Relaxed crystal structures

Hg3V2O8 (Cmce), relaxed in HSE06:
{"group": "Cmce", "cell": {"a": 7.739, "b": 13.542, "c": 7.922}, "sites": [["Hg", "4a", 0, 0, 0], ["Hg", "8e", 0.25, 0.1476, 0.25], ["V", "8f", 0, 0.131, 0.6156], ["O", "8f", 0, 0.0311, 0.7556], ["O", "8f", 0, 0.262, 0.2152], ["O", "16g", 0.1834, 0.1255, 0.4961]]}

Hg3(AsO4)2 (Cmce), relaxed in HSE06:
{"group": "Cmce", "cell": {"a": 7.514, "b": 13.949, "c": 7.615}, "sites": [["Hg", "4a", 0, 0, 0], ["Hg", "8e", 0.25, 0.1773, 0.25], ["As", "8f", 0, 0.1252, 0.6219], ["O", "8f", 0, 0.0213, 0.7396], ["O", "8f", 0, 0.2764, 0.2516], ["O", "16g", 0.1917, 0.1249, 0.5073]]}

Cd3Nb2O8 (Cmce), relaxed in HSE06:
{"group": "Cmce", "cell": {"a": 6.66, "b": 12.557, "c": 9.076}, "sites": [["Cd", "4a", 0, 0, 0], ["Cd", "8e", 0.25, 0.1367, 0.25], ["Nb", "8f", 0, 0.1199, 0.6172], ["O", "8f", 0, 0.0032, 0.7501], ["O", "8f", 0, 0.2538, 0.2204], ["O", "16g", 0.2229, 0.1149, 0.5003]]}

Cd3V2O8 (Cmce), relaxed in HSE06:
{"group": "Cmce", "cell": {"a": 6.589, "b": 12.068, "c": 8.77}, "sites": [["Cd", "4a", 0, 0, 0], ["Cd", "8e", 0.25, 0.141, 0.25], ["V", "8f", 0, 0.1174, 0.6205], ["O", "8f", 0, 0.0023, 0.7473], ["O", "8f", 0, 0.2613, 0.2205], ["O", "16g", 0.2087, 0.1161, 0.5108]]}

Ca3V2O8 (Cmce), relaxed in HSE06:
{"group": "Cmce", "cell": {"a": 6.747, "b": 12.1, "c": 8.921}, "sites": [["Ca", "4a", 0, 0, 0], ["Ca", "8e", 0.25, 0.1478, 0.25], ["V", "8f", 0, 0.1123, 0.6192], ["O", "8f", 0, -0.0018, 0.7429], ["O", "8f", 0, 0.268, 0.2194], ["O", "16g", 0.2055, 0.1147, 0.5115]]}

Sr3V2O8 (Cmce), relaxed in HSE06:
{"group": "Cmce", "cell": {"a": 7.77, "b": 11.486, "c": 8.814}, "sites": [["Sr", "4a", 0, 0, 0], ["Sr", "8e", 0.25, 0.2025, 0.25], ["V", "8f", 0, 0.0837, 0.648], ["O", "8f", 0, -0.0532, 0.7379], ["O", "8f", 0, 0.3249, 0.2994], ["O", "16g", 0.18, 0.12, 0.5518]]}

Ca3Nb2O8 (Cmce), relaxed in HSE06:
{"group": "Cmce", "cell": {"a": 6.808, "b": 12.604, "c": 9.232}, "sites": [["Ca", "4a", 0, 0, 0], ["Ca", "8e", 0.25, 0.1418, 0.25], ["Nb", "8f", 0, 0.1149, 0.6175], ["O", "8f", 0, -0.0016, 0.7484], ["O", "8f", 0, 0.2592, 0.2182], ["O", "16g", 0.2182, 0.1135, 0.5021]]}
